Relaxed structures from a DFT study of the gas-phase ligand exchange Ni(EtCp)2 + AlH3 → NiH(EtCp) + AlH2(EtCp)

They can include metastable forms and fragments. Learned potentials proposed many of the starting structures.

A free molecule (14 C, 18 H and 1 Ni atoms, triplet), relaxed in ωB97X-D3(BJ):
33
pbc="F F F"
Ni -0.337 0.576 0.782
C 0.543 0.569 -2.951
H 1.2 0.929 -3.758
H 1.165 0.035 -2.215
H -0.153 -0.162 -3.393
C -0.206 1.727 -2.295
H 0.514 2.484 -1.94
H -0.828 2.235 -3.053
C -1.085 1.319 -1.14
C -1.637 0.027 -0.893
H -1.474 -0.863 -1.499
C -2.424 0.092 0.295
H -2.963 -0.738 0.751
C -2.364 1.424 0.787
H -2.848 1.797 1.689
C -1.536 2.178 -0.094
H -1.279 3.232 0.012
C 0.281 -3.153 0.46
H 0.216 -3.51 1.5
H 0.425 -4.034 -0.184
H -0.687 -2.693 0.203
C 1.423 -2.153 0.285
H 1.523 -1.884 -0.78
H 2.377 -2.635 0.564
C 1.263 -0.888 1.089
C 0.534 -0.729 2.305
H -0.038 -1.505 2.814
C 0.664 0.623 2.737
H 0.207 1.058 3.626
C 1.476 1.308 1.792
H 1.75 2.362 1.826
C 1.842 0.379 0.777
H 2.455 0.596 -0.099

A free molecule (14 C, 18 H and 1 Ni atoms, singlet), relaxed in ωB97X-D3(BJ):
33
pbc="F F F"
Ni -0.231 -0.761 -0.086
C 3.06 0.317 -1.635
H 3.683 1.116 -2.065
H 3.602 -0.632 -1.769
H 2.128 0.255 -2.219
C 2.763 0.586 -0.161
H 2.3 1.581 -0.049
H 3.712 0.63 0.402
C 1.86 -0.435 0.482
C 1.021 -0.208 1.615
H 0.917 0.742 2.141
C 0.337 -1.418 1.924
H -0.385 -1.561 2.728
C 0.743 -2.4 0.979
H 0.392 -3.431 0.934
C 1.684 -1.797 0.093
H 2.169 -2.29 -0.749
C -2.479 1.594 1.855
H -2.593 2.495 2.477
H -1.765 0.919 2.353
H -3.456 1.086 1.828
C -1.999 1.954 0.45
H -1.064 2.535 0.513
H -2.738 2.621 -0.03
C -1.763 0.764 -0.445
C -0.867 0.725 -1.556
H -0.228 1.548 -1.879
C -0.936 -0.567 -2.15
H -0.359 -0.912 -3.008
C -1.87 -1.338 -1.406
H -2.142 -2.376 -1.597
C -2.383 -0.517 -0.359
H -3.112 -0.826 0.39

A free molecule (7 C, 10 H and 1 Ni atoms, triplet), relaxed in ωB97X-D3(BJ):
18
pbc="F F F"
Ni -0.014 -1.293 1.32
C -1.865 1.378 -0.552
H -2.056 0.864 -1.508
H -2.324 0.783 0.253
H -2.371 2.354 -0.596
C -0.368 1.554 -0.301
H -0.208 2.139 0.618
H 0.08 2.143 -1.121
C 0.394 0.261 -0.178
C 1.547 0.048 0.634
H 2.012 0.796 1.276
C 1.976 -1.304 0.47
H 2.83 -1.771 0.962
C 1.08 -1.938 -0.43
H 1.123 -2.978 -0.754
C 0.099 -0.976 -0.823
H -0.738 -1.162 -1.495
H -1.197 -0.898 2.225

A free molecule (7 C, 10 H and 1 Ni atoms, singlet), relaxed in ωB97X-D3(BJ):
18
pbc="F F F"
Ni -0.909 -1.567 0.053
C 1.73 0.468 -1.575
H 1.129 1.204 -2.133
H 2.788 0.656 -1.815
H 1.464 -0.536 -1.94
C 1.487 0.571 -0.071
H 2.154 -0.123 0.465
H 1.751 1.585 0.281
C 0.071 0.285 0.349
C -0.328 -0.232 1.632
H 0.354 -0.515 2.434
C -1.74 -0.332 1.65
H -2.348 -0.716 2.469
C -2.229 0.117 0.385
H -3.276 0.15 0.083
C -1.119 0.532 -0.402
H -1.165 0.926 -1.416
H 0.184 -2.472 -0.449

An intermediate (1 Al, 14 C, 21 H and 1 Ni atoms, triplet), relaxed in ωB97X-D3(BJ):
37
pbc="F F F"
Ni -0.39 0.809 0.491
C -0.748 0.026 -3.213
H -0.38 0.142 -4.244
H 0.066 -0.409 -2.611
H -1.578 -0.697 -3.238
C -1.195 1.372 -2.643
H -0.364 2.094 -2.692
H -1.999 1.792 -3.273
C -1.69 1.309 -1.223
C -2.215 0.172 -0.544
H -2.329 -0.826 -0.964
C -2.578 0.565 0.781
H -3.008 -0.083 1.545
C -2.253 1.935 0.934
H -2.382 2.529 1.839
C -1.692 2.393 -0.294
H -1.329 3.4 -0.499
C 0.13 -2.886 0.104
H -0.819 -2.756 0.649
H 0.169 -3.924 -0.26
H 0.111 -2.216 -0.77
C 1.333 -2.57 0.994
H 2.264 -2.724 0.427
H 1.365 -3.277 1.842
C 1.326 -1.169 1.544
C 0.238 -0.505 2.141
H -0.723 -0.965 2.372
C 0.684 0.796 2.596
H 0.086 1.52 3.15
C 2.037 0.922 2.278
H 2.67 1.788 2.481
C 2.456 -0.277 1.599
H 3.496 -0.612 1.509
Al 2.39 0.432 -0.395
H 3.468 1.598 -0.546
H 2.487 -0.819 -1.383
H 0.895 1.121 -0.485

The reactants' complex (1 Al, 14 C, 21 H and 1 Ni atoms, triplet), relaxed in ωB97X-D3(BJ):
37
pbc="F F F"
Ni 0.882 0.721 -0.296
C -1.09 -2.557 0.057
H -1.633 -3.255 0.712
H -1.032 -3.018 -0.941
H -0.065 -2.448 0.445
C -1.804 -1.209 -0.008
H -2.803 -1.35 -0.458
H -1.975 -0.811 1.005
C -1.078 -0.168 -0.814
C -1.208 1.238 -0.687
H -1.859 1.747 0.023
C -0.386 1.873 -1.669
H -0.299 2.946 -1.829
C 0.269 0.868 -2.413
H 0.969 1.017 -3.233
C -0.162 -0.409 -1.902
H 0.278 -1.374 -2.162
C -0.508 0.724 3.271
H -0.094 1.64 3.72
H -1.165 0.257 4.021
H -1.129 1.025 2.413
C 0.598 -0.237 2.84
H 0.158 -1.186 2.494
H 1.218 -0.497 3.716
C 1.499 0.302 1.759
C 1.759 1.674 1.46
H 1.308 2.532 1.957
C 2.694 1.734 0.386
H 3.078 2.643 -0.078
C 3.014 0.402 0.008
H 3.689 0.105 -0.795
C 2.276 -0.48 0.851
H 2.298 -1.569 0.813
Al -1.796 -0.673 -3.536
H -2.7 0.62 -3.318
H -0.848 -0.755 -4.822
H -2.355 -2.073 -2.993
